Relaxed structures: Zn0.3125Cd0.6875Se/Zn0.25Cd0.4375Mg0.3125S0.375Se0.625 on CdS(001)

Each layer is strained to the substrate's lattice, and an alloy is one quasirandom cell.

Bulk Zn0.3125Cd0.6875Se, strained in its (001) plane (11 Cd, 16 Se and 5 Zn atoms), relaxed in r2SCAN+rVV10:
32
Lattice="8.2915 0 0 0 8.2915 0 0 0 12.228" pbc="T T T"
Zn 4.155 0.042 0.761
Zn 8.283 0.037 0.762
Cd 4.161 4.104 0.764
Zn 8.279 4.109 0.766
Se 2.076 0.008 2.079
Se 6.218 0.119 2.153
Se 1.963 4.15 2.183
Se 6.328 4.034 2.258
Cd 2.066 2.047 3.731
Zn 6.245 2.047 3.701
Cd 2.059 6.257 3.723
Cd 6.234 6.251 3.708
Se 4.266 2.074 5.172
Se 8.184 2.06 5.203
Se 0.007 6.219 5.346
Se 4.138 6.219 5.318
Cd 0.016 0.046 6.878
Cd 4.123 0.053 6.869
Cd 0.019 4.09 6.886
Cd 4.126 4.095 6.877
Se 6.219 0.006 8.437
Se 2.061 0.115 8.529
Se 6.216 4.144 8.464
Se 2.072 4.019 8.559
Zn 2.044 2.048 10.042
Cd 2.039 6.227 10.033
Cd 6.248 6.235 10.038
Cd 6.247 2.06 10.053
Se 4.038 1.964 11.473
Se 0.103 2.075 11.577
Se 4.154 6.328 11.602
Se 8.276 6.216 11.704

Bulk Zn0.25Cd0.4375Mg0.3125S0.375Se0.625, strained in its (001) plane (7 Cd, 5 Mg, 6 S, 10 Se and 4 Zn atoms), relaxed in r2SCAN+rVV10:
32
Lattice="8.2915 0 0 0 8.2915 0 0 0 11.5976" pbc="T T T"
Cd 8.236 4.219 0.673
Mg 8.288 8.23 0.697
Cd 4.163 4.125 0.775
Zn 4.169 8.276 0.803
Se 2.121 0.044 2.126
Se 6.173 8.211 2.226
Se 2.028 4.1 2.28
Se 6.224 4.21 2.394
Mg 2.029 2.021 3.727
Mg 6.234 2.02 3.729
Cd 2.177 6.266 3.748
Zn 6.12 6.253 3.749
S 8.284 1.978 5.063
Se 8.184 6.297 5.077
Se 4.13 2.075 5.2
S 4.262 6.251 5.223
Cd 0.019 4.086 6.483
Zn 4.121 4.228 6.478
Zn 4.179 8.258 6.529
Mg 8.287 0.06 6.557
S 6.161 0.052 7.822
S 2.194 4.17 7.829
S 2.153 8.275 7.754
Se 6.098 4.1 7.933
Cd 2.147 2.05 9.263
Mg 6.162 1.964 9.33
Cd 2.073 6.249 9.301
Cd 6.23 6.312 9.352
Se 8.258 2.021 10.779
S 0.019 6.294 10.808
Se 4.194 1.935 10.918
Se 4.134 6.324 10.936

A superlattice of the two layers (25 Cd, 8 Mg, 8 S, 40 Se and 15 Zn atoms), relaxed in r2SCAN:
96
Lattice="8.2915 0 0 0 8.2915 0 0 0 35.7347" pbc="T T T"
Zn 8.241 4.071 0.715
Cd 4.23 4.187 0.696
Zn 4.23 8.258 0.73
Zn 8.256 0.081 0.758
Se 2.102 8.272 2.003
Se 1.983 4.155 2.067
Se 6.23 0.095 2.196
Se 6.336 4.039 2.271
Cd 2.094 2.048 3.64
Zn 6.241 2.046 3.708
Cd 2.05 6.235 3.668
Cd 6.252 6.235 3.748
Se 4.25 2.068 5.164
Se 8.223 2.051 5.163
Se 4.115 6.21 5.302
Se 0.042 6.206 5.35
Cd 0.02 0.048 6.87
Cd 4.112 0.041 6.866
Cd 0.024 4.063 6.879
Cd 4.117 4.091 6.873
Se 6.219 8.288 8.437
Se 2.055 0.107 8.543
Se 6.216 4.137 8.457
Se 2.069 4.011 8.564
Cd 2.03 6.214 10.048
Zn 2.042 2.046 10.054
Cd 6.245 2.058 10.059
Cd 6.242 6.223 10.052
Se 4.032 1.967 11.485
Se 0.101 2.08 11.595
Se 4.143 6.306 11.626
Se 8.272 6.193 11.733
Zn 4.119 0.038 12.994
Zn 8.281 0.031 12.997
Cd 4.128 4.087 13.042
Zn 8.285 4.095 13.057
Se 2.058 0.016 14.34
Se 6.202 0.13 14.36
Se 6.307 4.012 14.532
Se 1.955 4.124 14.515
Cd 6.209 6.274 15.908
Zn 6.236 2.013 15.965
Cd 2.059 6.278 16.01
Cd 2.041 2.007 16.074
Se 4.281 1.949 17.481
Se 8.13 1.989 17.524
Se 4.165 6.32 17.585
Se 8.247 6.285 17.572
Zn 4.192 0.019 19.025
Cd 4.185 4.102 19.011
Cd 8.2 4.141 19.07
Mg 8.21 8.279 19.117
Se 2.144 0.09 20.398
Se 2.069 4.082 20.575
Se 6.103 8.239 20.596
Se 6.165 4.201 20.751
Cd 2.18 6.286 22.005
Mg 2.057 2.027 22.062
Mg 6.22 2.035 22.107
Zn 6.083 6.257 22.093
S 0.009 1.983 23.391
Se 8.191 6.314 23.373
Se 4.123 2.075 23.569
S 4.228 6.254 23.563
Cd 0.032 4.109 24.799
Zn 4.115 4.234 24.834
Mg 8.28 0.063 24.888
Zn 4.172 8.251 24.886
S 2.142 8.276 26.106
S 6.164 0.056 26.172
S 2.191 4.176 26.181
Se 6.111 4.119 26.264
Cd 2.163 2.054 27.616
Mg 6.169 1.987 27.663
Cd 2.093 6.254 27.66
Cd 6.224 6.317 27.714
Se 8.263 2.028 29.114
S 0.028 6.278 29.153
Se 4.211 1.95 29.283
Se 4.139 6.332 29.326
Cd 8.265 4.21 30.631
Mg 0.01 8.227 30.604
Zn 4.168 0.006 30.796
Cd 4.173 4.125 30.776
Se 2.087 0.06 32.099
Se 6.233 8.24 32.157
Se 2.028 4.106 32.286
Se 6.265 4.228 32.368
Mg 1.983 2.022 33.736
Mg 6.32 2.026 33.68
Zn 6.192 6.305 33.695
Cd 2.108 6.292 33.752
Se 4.173 1.951 35.032
S 4.297 6.358 35.083
S 8.274 2.053 35.168
Se 8.159 6.247 35.19
